Relaxed surfaces of SrCO3 (P63/mmc)

Miller indices refer to the conventional cell with roughly a = 5.2 Å, c = 7.2 Å. A slab's termination, or an adsorbate's site, needn't be the most stable one. Unless it was free, the lattice is the bulk crystal's, which may come from another functional.

A (10-11) slab (12 C, 36 O and 12 Sr atoms), relaxed in r2SCAN with the first 22 atoms held:
60
Lattice="8.7974 0 0 -3.2195 10.1454 0 0 0 26.951" pbc="T T F"
Sr 5.578 1.77 11.55
Sr 3.968 6.843 11.55
O 3.247 1.031 12.08
O 1.638 6.103 12.08
C 2.574 0.817 13.155
C 0.964 5.889 13.155
O 6.972 0.589 13.259
O 6.036 3.539 13.259
O 5.363 5.662 13.259
O 4.426 8.612 13.259
Sr -0.431 2.655 13.475
Sr -2.04 7.728 13.475
O 1.9 1.771 13.692
O 0.964 4.721 13.692
O 0.29 6.844 13.692
O -0.646 9.794 13.692
C 5.363 4.494 13.796
C 3.753 9.566 13.796
O 4.689 4.28 14.871
O 3.079 9.352 14.871
Sr 2.358 3.54 15.401
Sr 0.749 8.613 15.401
O 2.015 9.625 8.41
Sr 5.032 9.368 8.899
O 2.354 3.239 8.976
O -1.421 8.554 9.031
Sr 3.062 0.656 9.525
C 3.401 3.667 9.601
C 2.272 9.136 9.552
O 3.142 8.156 9.666
O 7.322 1.319 9.835
O 4.39 2.871 9.778
O 0.705 1.084 9.987
C -1.603 7.656 9.951
Sr 0.868 4.931 10.096
O 3.399 4.867 10.08
O -0.842 6.664 10.099
C -0.347 1.751 10.268
O 1.748 9.621 10.62
O 6.145 7.823 10.735
O -0.307 2.828 10.995
O -2.164 7.555 15.956
O 0.181 2.559 16.216
O 4.579 0.762 16.331
C -2.124 8.632 16.683
O 7.168 3.719 16.852
O 2.927 5.516 16.871
Sr 5.459 5.452 16.855
C 7.93 2.727 17
O 5.622 9.299 16.964
O -0.995 9.064 17.116
O 1.936 7.512 17.173
O 3.185 2.227 17.285
C 4.054 1.247 17.399
C 2.926 6.716 17.35
Sr 3.264 9.727 17.426
O 7.748 1.829 17.92
O 3.972 7.144 17.975
Sr 1.294 1.015 18.052
O 4.311 0.758 18.541

A (10-11) slab (6 C, 18 O and 6 Sr atoms), relaxed in r2SCAN with the first 10 atoms held:
30
Lattice="5.322 0 0 2.661 8.3853 0 0 0 26.4209" pbc="T T F"
Sr 5.322 5.852 11.55
O 5.322 3.407 12.08
C 5.322 2.7 13.155
O 3.775 6.824 13.259
O 6.869 6.824 13.259
Sr 2.661 0.393 13.475
O 1.114 2.347 13.692
O 4.208 2.347 13.692
C 2.661 6.471 13.796
O 2.661 5.764 14.871
Sr 2.661 8.073 7.669
O 2.661 5.974 8.411
O 1.546 0.961 8.979
O 3.776 0.961 8.979
C 2.661 5.081 9.337
C 2.661 0.594 9.55
O 1.545 4.647 9.795
O 3.777 4.647 9.795
Sr 5.322 2.773 9.862
O 5.322 8.294 10.608
Sr 2.661 3.328 15.604
O 2.661 0.857 15.773
C 2.661 0.017 16.78
O 4.203 4.311 17.125
O 6.441 4.311 17.125
O 4.214 8.016 17.242
O 6.43 8.016 17.242
C 5.322 4.725 17.625
Sr 2.661 6.26 17.808
O 5.322 5.566 18.572

A (10-12) slab (16 C, 48 O and 16 Sr atoms), relaxed in r2SCAN with the first 40 atoms held:
80
Lattice="10.644 0 0 0 11.5777 0 0 0 25.4736" pbc="T T F"
O 1.114 8.256 10.489
O 4.208 8.256 10.489
O 6.436 8.256 10.489
O 9.53 8.256 10.489
C 0 7.744 10.878
C 5.322 7.744 10.878
O 0 1.756 11.029
O 5.322 1.756 11.029
Sr 0 4.238 11.342
Sr 5.322 4.238 11.342
Sr 2.661 10.027 11.342
Sr 7.983 10.027 11.342
O 0 6.721 11.656
O 5.322 6.721 11.656
C 0 0.732 11.807
C 5.322 0.732 11.807
O 1.114 0.221 12.196
O 4.208 0.221 12.196
O 6.436 0.221 12.196
O 9.53 0.221 12.196
O 1.547 4.587 13.277
O 3.775 4.587 13.277
O 6.869 4.587 13.277
O 9.097 4.587 13.277
C 2.661 4.075 13.666
C 7.983 4.075 13.666
O 2.661 9.664 13.818
O 7.983 9.664 13.818
Sr 2.661 0.569 14.131
Sr 7.983 0.569 14.131
Sr 0 6.358 14.131
Sr 5.322 6.358 14.131
O 2.661 3.051 14.444
O 7.983 3.051 14.444
C 2.661 8.64 14.596
C 7.983 8.64 14.596
O 1.547 8.129 14.985
O 3.775 8.129 14.985
O 6.869 8.129 14.985
O 9.097 8.129 14.985
O 1.506 9.914 7.5
O 1.76 0.534 8.008
C 2.042 10.861 8.133
O 6.274 0.194 8.269
O 8.471 0.605 8.276
O 8.983 5.524 8.301
C 7.487 11.384 8.432
Sr 10.336 1.993 8.61
Sr 2.61 7.909 8.636
O 2.714 5.552 8.797
Sr 7.932 7.647 8.754
O 7.726 10.15 8.798
Sr 4.225 1.243 8.864
O 3.009 10.561 9.003
C 2.614 4.325 9.144
C 8.324 4.837 9.173
O 1.458 3.765 9.274
O 3.688 3.632 9.393
O 7.169 5.255 9.572
O 8.853 3.766 9.676
O 4.188 0.863 16.102
O 6.424 0.882 16.097
O 1.132 1.056 16.109
O 9.53 1.063 16.074
O 6.554 5.168 16.219
C 10.642 0.481 16.344
C 5.314 0.297 16.379
O 10.57 6.145 16.696
Sr 7.718 3.017 16.811
C 5.424 5.012 16.814
O 4.582 6.001 16.78
Sr 5.303 8.398 16.79
Sr 10.639 8.547 16.768
O 10.638 10.858 16.832
Sr 2.813 2.894 16.858
O 5.321 10.71 16.931
C 10.614 4.949 17.255
O 5.134 3.89 17.378
O 1.11 4.405 17.433
O 9.528 4.381 17.592
